Relaxed structures from a DFT study of an O vacancy near the interface of amorphous Al2O3 on amorphous In3GaZn2O8

They can include metastable forms and reference structures, such as a clean host or a free molecule. Learned potentials proposed many of the starting structures, and made any amorphous part.

A periodic cell (Al52Ga10In30O157Zn20, charge +1, net moment 1 μB), relaxed in r2SCAN:
269
Lattice="11 0 0 0 11 0 0 0 26.1985" pbc="T T T"
O 0.337 10.03 0.2
O 7.529 9.441 0.255
In 8.252 3.487 0.393
In 2.558 3.74 0.634
O 5.54 7.129 0.628
Zn 6.924 0.214 0.801
Zn 3.612 0.333 0.776
O 9.213 5.17 1.002
Ga 5.735 5.24 1.05
In 3.471 7.436 1.102
In 9.387 9.083 1.094
O 5.977 3.174 1.162
O 1.318 7.697 1.16
O 3.856 5.202 1.42
In 0.092 5.993 1.423
Zn 0.064 2.42 1.608
O 9.198 2.232 1.721
O 3.281 9.664 1.734
O 3.309 2.041 1.905
Zn 1.345 9.695 1.943
O 1.033 3.992 2.265
O 5.865 0.109 2.438
O 9.449 7.473 2.43
O 0.88 0.788 2.55
O 8.869 10.51 2.578
Zn 8.46 5.713 2.712
In 5.338 2.118 2.817
O 6.526 5.622 2.77
O 3.965 7.266 3.161
Zn 4.161 5.206 3.415
Ga 10.347 0.101 3.496
Ga 2.356 1.535 3.451
Zn 8.899 2.743 3.538
In 4.322 9.469 3.549
O 0.591 6.519 3.634
O 0.257 9.439 3.622
O 7.183 1.985 3.939
O 9.462 4.521 4.029
Ga 10.213 7.738 4.133
O 4.732 3.544 4.229
O 6.184 8.939 4.219
In 7.299 10.711 4.151
O 3.604 0.405 4.259
In 0.671 4.449 4.329
Zn 2.341 7.139 4.283
O 10.06 1.502 4.607
In 6.449 6.904 4.578
O 2.68 5.309 4.824
O 1.802 2.589 4.857
O 8.567 7.147 5.049
O 3 8.734 5.206
Zn 1.223 9.49 5.342
In 6.38 2.898 5.642
O 8.866 10.171 5.596
O 6.88 5.012 5.707
O 10.884 8.121 5.91
Zn 4.361 0.533 6.03
O 6.408 0.526 5.995
In 3.228 3.874 6.121
In 8.992 5.042 6.072
O 0.134 4.849 6.34
O 5.233 6.986 6.307
In 9.18 1.055 6.481
Zn 1.247 1.578 6.476
O 4.586 2.394 6.629
O 8.204 2.99 6.775
O 1.302 10.661 6.82
In 8.91 8.443 6.878
Zn 0.444 6.593 7.058
In 3.942 8.312 7.116
Zn 5.904 5.512 7.339
O 10.699 1.879 7.524
O 4.343 10.355 7.602
O 2.18 2.872 7.676
O 9.416 6.477 7.677
O 1.852 7.798 7.856
In 6.477 10.829 8.015
O 4.238 4.759 8.115
O 7.232 8.811 8.079
Ga 0.979 9.504 8.179
O 8.409 0.605 8.427
In 4.041 2.63 8.705
O 10.233 9.21 8.788
O 5.996 1.8 8.912
In 7.841 2.829 8.877
In 0.433 3.068 8.982
O 6.902 4.883 8.96
Zn 8.689 5.687 9.276
O 4.416 8.13 9.277
O 9.552 3.939 9.696
Zn 2.417 7.569 9.779
O 1.844 9.745 9.805
In 3.962 10.203 9.821
O 3.276 1.176 10.022
In 6.635 8.314 10.023
In 4.964 5.232 10.081
In 9.328 0.161 10.225
O 6.058 10.364 10.185
O 1.863 3.698 10.34
Ga 10.241 8.113 10.325
O 10.882 1.483 10.429
O 8.587 7.264 10.475
Zn 1.497 0.501 10.634
O 0.653 7 10.588
O 4.685 3.297 10.761
Zn 6.039 1.65 10.919
O 8.03 1.786 10.893
O 3.31 6.33 11.03
O 6.085 6.59 11.219
Ga 3.053 2.722 11.548
In 1.518 5.318 11.629
O 9.983 9.548 11.556
In 9.407 3.113 11.79
O 3.652 9.541 12.005
Zn 7.914 6.395 12.181
O 2.131 1.274 12.334
In 4.551 7.556 12.288
O 7.961 4.527 12.542
O 10.855 4.455 12.536
O 6.317 8.844 12.522
O 5.237 1.313 12.669
O 2.786 4.08 12.816
Zn 5.257 10.45 12.805
O 10.004 1.551 13.214
Ga 9.915 8.92 13.329
Ga 0.81 1.417 13.548
O 8.467 7.723 13.519
In 2.296 9.367 13.585
O 3.352 7.515 13.915
O 0.502 8.187 13.879
Al 7.329 9.067 13.973
Ga 5.793 2.118 14.191
O 5.617 3.951 14.173
Al 7.506 4.194 14.213
Al 0.043 4.274 14.262
Zn 3.759 4.516 14.305
O 7.605 2.402 14.463
O 8.904 10.002 14.48
O 1.093 10.849 14.488
O 0.901 2.815 14.711
O 6.218 10.256 14.671
O 1.113 5.501 14.892
O 9.423 4.434 14.965
In 9.085 1.108 15.105
O 7.249 5.62 15.324
Al 0.62 7.14 15.329
O 3.035 9.447 15.618
Al 3.625 7.68 15.722
O 3.938 5.789 15.811
O 5.194 1.526 15.883
O 5.523 7.648 15.908
Al 8.901 5.804 15.963
O 9.984 7.183 16.026
O 2.926 3.53 16.242
Al 5.706 5.807 16.25
Al 1.75 10.543 16.174
Al 6.035 10.968 16.25
Al 1.186 2.597 16.465
Al 2.216 5.241 16.502
O 1.964 7.162 16.464
O 10.316 1.953 16.63
O 7.772 0.23 16.762
O 2.11 1.138 16.787
Al 4.458 2.865 16.884
In 9.31 9.108 16.91
O 0.316 9.804 16.959
O 0.51 4.168 17.129
O 5.666 4.155 17.117
Al 9.714 3.443 17.433
O 5.295 9.878 17.403
O 8.806 5.026 17.537
Al 5.855 8.092 17.608
O 7.931 2.774 17.779
O 6.529 6.373 17.893
O 4.003 7.818 18.026
Al 7.167 4.364 18.068
Al 7.827 1.133 18.319
O 2.459 5.291 18.308
O 2.492 10.341 18.305
O 4.213 2.074 18.423
Al 3.965 9.518 18.487
Al 2.612 1.198 18.647
Al 0.813 9.628 18.68
O 1.35 2.446 18.823
Al 2.663 6.937 18.849
Al 1.069 4.32 19.011
O 6.388 0.547 19.147
O 10.099 3.4 19.218
O 1.291 8.002 19.157
O 6.685 8.514 19.163
O 10.035 9.03 19.151
O 9.226 0.848 19.343
O 10.986 5.697 19.411
Al 10.81 1.785 19.602
Al 7.15 6.783 19.619
O 0.502 0.048 19.728
O 7.412 4.724 19.814
Al 9.362 4.992 19.91
O 8.864 6.78 19.943
Al 10.618 7.379 19.867
Al 5.065 1.558 19.962
O 4.466 9.399 20.206
Al 6.341 9.972 20.291
Al 9.529 10.347 20.263
O 3.349 0.902 20.352
O 3.368 6.763 20.479
O 1.815 4.259 20.828
O 5.879 6.4 20.83
O 5.885 2.844 20.952
O 7.967 10.12 21.007
O 0.383 1.87 21.322
Al 6.081 4.65 21.297
Al 4.755 7.759 21.28
O 5.551 0.386 21.394
Al 3.752 10.541 21.503
Al 0.847 0.151 21.593
O 9.759 4.648 21.607
Al 2.881 5.482 21.576
O 0.071 7.439 21.586
O 2.047 9.847 21.59
O 10.312 10.342 21.842
O 6.117 8.782 21.943
Al 1.349 3.083 22.066
O 4.309 4.581 22.173
Al 6.472 1.696 22.3
Al 1.644 8.139 22.377
Al 0.036 5.747 22.496
O 3.562 8.204 22.582
Al 7.522 9.545 22.625
O 8.14 2.266 22.68
O 1.808 6.276 22.734
O 7.131 4.84 22.808
O 2.74 2.406 22.991
Al 8.768 4.067 22.963
O 0.591 4.033 23.296
O 3.952 10.911 23.308
O 0.995 0.418 23.481
Al 4.108 3.414 23.502
O 8.878 8.825 23.516
Al 10.334 9.899 23.517
O 7.011 0.055 23.556
O 5.557 2.4 23.678
O 9.774 5.848 23.774
Al 2.635 0.873 23.912
O 0.683 8.755 23.866
O 4.938 6.375 24.102
Al 6.491 5.712 24.236
Al 4.091 7.856 24.209
Al 8.503 1.461 24.254
Al 5.393 10.761 24.349
Al 9.177 7.31 24.463
O 9.783 0.272 24.599
O 9.303 3.331 24.587
O 5.345 9.052 24.803
Al 0.036 3.829 24.938
O 7.49 7.041 24.882
O 3.971 3.37 25.288
O 2.771 8.012 25.346
Al 0.504 0.581 25.361
O 2.326 0.62 25.586
Al 5.663 2.583 25.587
O 6.547 4.54 25.561
Al 0.98 8.365 25.631
O 7.433 1.757 25.655
O 5.168 0.741 25.818
O 0.415 2.311 25.845
O 10.214 7.736 25.817
Al 6.504 8.178 25.834
O 0.987 4.93 25.948

A periodic cell (Al52Ga10In30O157Zn20, charge +2), relaxed in r2SCAN:
269
Lattice="11 0 0 0 11 0 0 0 26.1985" pbc="T T T"
O 7.517 9.448 0.238
O 0.324 10.026 0.173
In 8.229 3.493 0.408
In 2.557 3.745 0.638
O 5.525 7.132 0.612
Zn 6.912 0.222 0.782
Zn 3.591 0.339 0.763
Ga 5.724 5.248 1.05
O 9.205 5.17 1.002
In 3.456 7.439 1.091
O 1.304 7.698 1.14
In 9.376 9.079 1.076
O 5.968 3.173 1.152
O 3.849 5.203 1.427
In 0.086 5.989 1.417
Zn 0.061 2.415 1.595
O 9.195 2.225 1.71
O 3.267 9.666 1.721
O 3.296 2.036 1.904
Zn 1.33 9.692 1.929
O 1.027 3.987 2.262
O 5.856 0.111 2.424
O 9.449 7.473 2.414
O 0.872 0.789 2.545
O 8.864 10.502 2.573
Zn 8.452 5.718 2.712
In 5.329 2.117 2.807
O 6.517 5.625 2.768
O 3.95 7.268 3.154
Zn 4.146 5.2 3.424
Ga 10.338 0.104 3.489
Ga 2.344 1.535 3.459
Zn 8.896 2.742 3.527
In 4.309 9.47 3.539
O 0.586 6.511 3.625
O 0.251 9.441 3.617
O 7.178 1.989 3.927
O 9.452 4.519 4.028
Ga 10.211 7.736 4.117
In 7.289 10.714 4.135
O 4.715 3.529 4.234
O 6.167 8.945 4.224
O 3.586 0.398 4.268
In 0.663 4.444 4.331
Zn 2.332 7.132 4.279
O 10.053 1.504 4.606
In 6.436 6.907 4.576
O 2.671 5.303 4.841
O 1.792 2.584 4.876
O 8.558 7.149 5.034
O 2.983 8.732 5.202
Zn 1.208 9.499 5.34
In 6.361 2.896 5.627
O 8.841 10.193 5.608
O 6.868 5.006 5.714
O 10.877 8.117 5.897
Zn 4.33 0.53 6.045
O 6.377 0.541 5.972
In 3.209 3.869 6.149
In 8.976 5.046 6.067
O 0.114 4.848 6.343
O 5.214 6.965 6.297
In 9.172 1.075 6.484
Zn 1.233 1.579 6.502
O 4.58 2.39 6.663
O 8.164 2.986 6.809
O 1.316 10.658 6.829
In 8.914 8.45 6.855
Zn 0.43 6.592 7.058
In 3.91 8.293 7.094
Zn 5.874 5.49 7.339
O 10.683 1.874 7.554
O 4.373 10.334 7.635
O 2.161 2.873 7.716
O 9.38 6.48 7.673
O 1.825 7.788 7.87
O 7.205 8.845 8.027
In 6.47 10.834 7.964
O 4.223 4.734 8.139
Ga 0.971 9.503 8.186
O 8.374 0.611 8.438
In 4.03 2.6 8.735
O 10.212 9.201 8.757
In 7.789 2.826 8.902
O 5.968 1.701 9.004
In 0.416 3.079 9.012
O 6.854 4.906 9.008
O 4.412 8.047 9.198
Zn 8.684 5.673 9.277
O 9.519 3.935 9.721
Zn 2.361 7.579 9.81
O 1.834 9.727 9.815
In 6.558 8.165 9.864
In 3.977 10.128 9.866
O 3.309 1.107 10
In 4.894 5.286 10.1
In 9.315 0.192 10.219
Ga 10.183 8.126 10.307
O 10.886 1.485 10.441
O 1.808 3.75 10.407
O 8.532 7.258 10.456
O 6.04 10.101 10.549
Zn 1.532 0.54 10.606
O 0.582 7.003 10.617
O 4.653 3.325 10.792
O 8.001 1.817 10.924
Zn 5.988 1.706 11
O 3.253 6.348 11.053
O 6.011 6.67 11.31
O 9.966 9.601 11.507
Ga 3.021 2.847 11.616
In 1.445 5.371 11.718
In 9.37 3.136 11.814
O 3.632 9.404 11.978
Zn 7.837 6.478 12.222
O 2.15 1.356 12.316
In 4.423 7.41 12.521
O 10.808 4.412 12.63
O 7.97 4.607 12.642
Zn 5.417 10.248 12.625
O 5.247 1.153 12.676
O 2.804 4.209 12.875
O 10.049 1.6 13.251
Ga 9.862 9.002 13.269
O 8.361 7.947 13.388
In 2.258 9.358 13.525
Ga 0.861 1.432 13.561
O 5.795 8.578 13.564
O 0.417 8.203 13.807
O 2.957 7.409 13.971
Ga 5.865 1.861 14.223
O 5.56 3.759 14.23
Al 7.316 4.147 14.195
Al 0.002 4.148 14.342
Zn 3.813 4.582 14.396
Al 7.292 9.008 14.421
O 7.638 2.409 14.47
O 1.196 10.873 14.48
O 6.641 10.72 14.645
O 9.187 9.993 14.694
O 0.959 2.757 14.818
O 1.035 5.43 14.867
In 9.076 1.078 15.077
Al 0.585 7.093 15.179
O 9.524 4.269 15.329
O 7.282 5.567 15.333
O 4.497 6.275 15.595
O 3.071 9.416 15.594
Al 3.384 7.658 15.795
O 5.282 1.529 16.01
Al 8.9 5.79 16.043
O 9.994 7.163 16.006
O 7.49 8.443 16.15
O 3.146 3.831 16.152
Al 1.867 10.572 16.155
Al 6.216 0.026 16.315
Al 5.865 5.683 16.409
O 1.844 7.006 16.445
Al 1.922 5.136 16.542
Al 1.036 2.431 16.579
O 2.253 1.194 16.738
O 10.302 1.853 16.689
In 9.441 9.191 16.716
O 7.957 0.072 16.93
Al 4.473 2.89 16.891
O 0.411 9.846 16.918
O 0.515 4.108 17.114
O 5.388 9.765 17.244
Al 9.685 3.458 17.288
O 5.723 4.14 17.265
Al 6.431 8.333 17.532
O 8.73 5.022 17.639
O 7.972 2.666 17.735
O 6.49 6.569 17.83
O 3.858 7.781 17.776
Al 7.22 4.152 18.193
O 2.587 10.334 18.225
O 2.402 5.254 18.296
Al 4.035 9.411 18.342
Al 7.89 1.069 18.393
O 4.191 2.139 18.449
Al 0.864 9.64 18.633
Al 2.643 1.174 18.651
O 1.336 2.41 18.721
Al 2.633 6.917 18.774
Al 1.04 4.287 19.044
O 10 9.058 19.023
O 6.356 0.536 19.084
O 10.111 3.397 19.144
O 1.269 8.002 19.102
O 6.853 8.595 19.204
O 9.245 0.851 19.446
O 10.981 5.701 19.356
Al 10.809 1.776 19.573
Al 7.142 6.794 19.613
O 0.582 0.063 19.651
O 7.386 4.723 19.837
Al 9.369 4.998 19.849
Al 10.608 7.389 19.799
O 8.86 6.78 19.892
Al 5.052 1.565 19.959
O 4.493 9.359 20.099
O 3.338 0.893 20.345
Al 6.339 9.982 20.319
Al 9.501 10.29 20.252
O 3.364 6.755 20.399
O 1.797 4.228 20.798
O 5.869 6.408 20.798
O 5.896 2.833 20.941
O 7.959 10.166 21.046
Al 4.736 7.753 21.235
O 0.404 1.859 21.276
Al 6.053 4.648 21.31
O 5.539 0.379 21.351
Al 0.878 0.136 21.527
Al 2.867 5.479 21.511
O 0.051 7.446 21.522
O 2.061 9.814 21.526
Al 3.757 10.507 21.455
O 9.751 4.647 21.552
O 10.364 10.288 21.769
O 6.095 8.794 21.907
Al 1.329 3.076 22.066
O 4.288 4.58 22.132
Al 6.474 1.675 22.316
Al 1.625 8.133 22.333
Al 0.007 5.758 22.445
O 3.555 8.179 22.541
Al 7.488 9.556 22.643
O 8.135 2.286 22.676
O 1.785 6.268 22.662
O 7.116 4.856 22.797
Al 8.769 4.109 22.944
O 2.724 2.419 22.988
O 0.555 4.038 23.273
O 3.941 10.9 23.263
O 0.996 0.395 23.425
O 6.948 0.065 23.526
Al 4.091 3.435 23.497
O 8.874 8.851 23.494
Al 10.346 9.916 23.468
O 5.539 2.419 23.66
O 9.725 5.864 23.704
O 0.674 8.742 23.828
Al 2.627 0.863 23.873
O 4.917 6.354 24.079
Al 6.481 5.718 24.234
Al 4.076 7.839 24.182
Al 8.549 1.539 24.26
Al 5.358 10.756 24.339
Al 9.161 7.327 24.431
O 9.79 0.295 24.549
O 9.301 3.35 24.579
O 5.326 9.042 24.778
Al 0.041 3.818 24.93
O 7.473 7.062 24.855
Al 0.502 0.571 25.339
O 3.962 3.384 25.282
O 2.756 7.997 25.32
O 2.321 0.604 25.547
O 7.429 1.768 25.635
Al 5.652 2.587 25.571
O 6.543 4.553 25.561
Al 0.966 8.357 25.604
O 5.151 0.746 25.802
O 0.409 2.298 25.825
O 10.202 7.731 25.787
Al 6.488 8.186 25.824
O 0.981 4.923 25.937

A periodic cell (Al52Ga10In30O157Zn20, charge +2), relaxed in HSE06:
269
Lattice="11 0 0 0 11 0 0 0 26.1985" pbc="T T T"
O 0.31 10.06 0.217
O 7.535 9.471 0.287
In 8.255 3.536 0.374
O 5.433 7.144 0.387
In 2.556 3.747 0.646
Zn 6.915 0.244 0.786
Zn 3.607 0.344 0.76
O 9.188 5.204 0.996
Ga 5.708 5.308 0.994
O 6.039 3.268 1.127
In 3.432 7.458 1.103
O 1.3 7.718 1.135
In 9.395 9.104 1.077
O 3.847 5.22 1.409
In 0.067 6.025 1.396
Zn 0.059 2.413 1.607
O 9.191 2.261 1.687
O 3.274 9.671 1.736
O 3.318 2.043 1.915
Zn 1.338 9.724 1.941
O 1.038 3.974 2.266
O 5.856 0.149 2.427
O 9.464 7.491 2.393
O 0.875 0.796 2.561
O 8.864 10.506 2.583
In 5.383 2.158 2.738
O 6.493 5.746 2.697
Zn 8.434 5.745 2.707
O 3.93 7.263 3.14
Zn 4.124 5.162 3.404
Ga 10.339 0.097 3.488
Ga 2.36 1.537 3.461
Zn 8.886 2.715 3.514
O 0.572 6.496 3.603
O 0.249 9.44 3.624
In 4.257 9.446 3.568
O 7.174 1.97 3.937
O 9.423 4.507 3.996
Ga 10.207 7.73 4.094
In 7.258 10.701 4.118
O 4.734 3.498 4.173
O 6.127 8.94 4.195
O 3.488 0.318 4.301
In 0.642 4.43 4.295
Zn 2.321 7.083 4.272
O 10.044 1.483 4.61
In 6.406 6.912 4.57
O 2.669 5.256 4.835
O 1.772 2.568 4.875
O 8.528 7.132 4.983
O 2.945 8.672 5.221
Zn 1.191 9.477 5.352
In 6.313 2.883 5.596
O 8.791 10.17 5.594
O 6.84 4.989 5.671
O 10.829 8.094 5.883
Zn 4.319 0.515 6.025
O 6.336 0.501 5.965
In 8.941 4.992 6.022
In 3.105 3.845 6.196
O 0.082 4.82 6.275
O 5.188 6.944 6.29
In 9.117 1.049 6.45
Zn 1.161 1.547 6.484
O 4.532 2.389 6.619
O 8.104 2.943 6.769
In 8.865 8.393 6.79
O 1.236 10.618 6.854
Zn 0.36 6.547 7.028
In 3.857 8.232 7.094
Zn 5.83 5.434 7.303
O 10.609 1.873 7.521
O 9.328 6.412 7.627
O 4.333 10.286 7.616
O 2.121 2.78 7.732
O 1.759 7.722 7.854
O 7.166 8.764 7.938
In 6.447 10.759 7.944
O 4.158 4.682 8.11
Ga 0.913 9.432 8.182
O 8.337 0.554 8.396
In 3.999 2.514 8.693
O 10.165 9.139 8.787
In 7.753 2.738 8.86
O 6.803 4.807 8.943
O 5.929 1.632 8.973
In 0.34 2.917 9.078
Zn 8.656 5.534 9.222
O 4.332 7.994 9.187
O 9.43 3.783 9.714
In 6.512 8.028 9.738
Zn 2.245 7.473 9.794
O 1.831 9.626 9.784
In 3.945 10.101 9.775
In 9.287 0.054 10.137
O 3.24 1.079 10.064
In 4.824 5.174 10.063
Ga 10.118 7.993 10.293
O 6.065 10.016 10.308
O 10.871 1.28 10.422
O 1.766 3.6 10.386
O 8.464 7.147 10.376
O 0.508 6.881 10.639
Zn 1.476 0.327 10.711
O 4.627 3.228 10.72
O 7.969 1.638 10.923
Zn 5.973 1.748 11
O 3.161 6.245 11.051
O 5.931 6.561 11.165
Ga 2.983 2.605 11.505
O 9.914 9.482 11.486
In 1.385 5.173 11.748
In 9.203 2.924 11.947
O 3.685 9.495 11.888
Zn 7.763 6.343 12.126
In 4.314 7.464 12.288
Zn 5.725 10.176 12.317
O 2.139 1.12 12.427
O 10.731 4.081 12.523
O 7.824 4.478 12.629
O 5.351 1.003 12.676
O 2.838 3.934 12.768
O 5.896 8.468 13.099
Ga 9.783 8.96 13.232
O 10.043 1.437 13.399
O 8.512 7.658 13.351
Ga 0.841 1.469 13.687
In 2.908 10.036 13.668
O 1.069 5.696 13.882
O 3.059 7.725 13.974
O 5.468 3.531 14.205
Al 7.152 4.057 14.186
Al 0.038 4.323 14.232
Ga 5.94 1.645 14.294
Zn 3.644 4.045 14.42
O 0.19 8.363 14.36
O 7.676 2.366 14.475
Al 1.458 7.188 14.557
O 1.369 10.95 14.644
In 7.191 8.627 14.692
O 1.036 2.951 14.762
O 9.269 9.977 14.756
O 6.448 10.6 14.81
In 9.124 1.102 15.305
O 9.71 4.619 15.328
O 7.169 5.47 15.318
O 3.256 9.514 15.716
Al 10.247 8.911 15.842
O 4.05 5.868 15.854
Al 3.692 7.722 15.867
Al 8.779 5.952 16.018
O 5.704 7.688 15.974
O 5.249 1.493 16.07
O 9.009 7.682 16.125
O 1.948 6.986 16.221
O 3.074 3.588 16.309
Al 5.737 5.756 16.387
Al 1.925 10.566 16.351
Al 6.213 0.058 16.494
Al 1.254 2.7 16.564
O 10.438 2.13 16.675
Al 2.427 5.289 16.747
O 7.919 0.321 16.906
O 2.117 1.214 16.896
O 0.406 9.694 16.911
Al 4.536 2.813 17.03
O 0.773 4.401 17.079
Al 9.785 3.684 17.288
O 5.701 4.138 17.255
O 5.452 9.829 17.454
O 8.8 5.189 17.61
Al 5.939 8.081 17.739
O 8.043 2.861 17.758
O 6.515 6.364 17.98
O 4.025 7.836 17.974
Al 7.241 4.379 18.151
O 2.546 10.305 18.181
Al 7.926 1.25 18.407
O 4.161 2.045 18.543
O 2.634 5.415 18.496
Al 4.043 9.573 18.451
Al 0.838 9.638 18.698
Al 2.501 1.191 18.799
O 1.429 2.648 18.808
O 6.431 0.646 19.141
O 10.185 3.55 19.11
Al 1.145 4.452 19.068
Al 2.847 7.026 19.122
O 1.435 8.045 19.205
O 6.748 8.499 19.253
O 10.214 9.127 19.325
O 9.329 0.935 19.415
O 0.057 5.808 19.419
O 0.796 0.285 19.52
Al 10.861 1.93 19.522
Al 7.226 6.806 19.712
O 7.504 4.719 19.878
Al 9.447 5.065 19.912
Al 10.676 7.468 19.919
Al 5.041 1.531 20.037
O 8.931 6.83 20.018
O 4.503 9.553 20.123
Al 6.307 9.969 20.329
Al 9.463 10.382 20.267
O 3.297 0.902 20.488
O 3.544 6.795 20.717
O 1.832 4.366 20.912
O 6.013 6.357 20.933
O 5.895 2.857 20.984
O 7.941 10.187 21.021
O 0.409 1.963 21.258
Al 6.195 4.612 21.317
Al 0.918 0.254 21.446
O 5.6 0.406 21.422
O 1.972 9.847 21.517
Al 3.722 10.409 21.539
O 9.848 4.668 21.603
O 0.137 7.453 21.629
Al 2.929 5.496 21.723
O 10.362 10.493 21.747
Al 4.956 7.516 21.802
O 6.159 8.827 21.989
Al 1.334 3.142 22.083
Al 6.526 1.712 22.297
O 4.345 4.578 22.299
Al 1.658 8.208 22.397
Al 0.092 5.798 22.519
O 3.569 8.49 22.606
Al 7.557 9.629 22.647
O 8.169 2.339 22.691
O 7.186 4.86 22.835
O 1.876 6.366 22.835
O 2.692 2.427 23.02
Al 8.842 4.153 22.981
O 0.62 4.101 23.333
O 3.949 10.974 23.308
O 0.966 0.436 23.433
Al 10.433 10.051 23.432
Al 4.107 3.339 23.516
O 8.962 8.941 23.469
O 7.063 0.13 23.572
O 5.097 6.773 23.581
O 5.548 2.325 23.694
O 9.759 5.916 23.73
Al 2.592 0.87 23.882
O 0.704 8.837 23.869
Al 6.488 5.84 24.143
Al 8.522 1.524 24.247
Al 4.095 8.105 24.234
Al 5.408 10.942 24.323
Al 9.202 7.41 24.397
O 9.805 0.348 24.592
O 9.343 3.39 24.608
O 7.494 7.158 24.811
O 5.359 9.227 24.837
Al 0.072 3.842 24.963
O 3.97 3.381 25.295
Al 0.498 0.602 25.373
O 2.776 8.048 25.35
O 6.42 4.673 25.474
O 2.314 0.58 25.556
O 7.439 1.84 25.632
Al 5.674 2.643 25.581
Al 0.962 8.412 25.619
O 10.211 7.771 25.79
Al 6.509 8.27 25.793
O 5.186 0.819 25.859
O 0.471 2.331 25.854
O 0.993 4.947 25.98
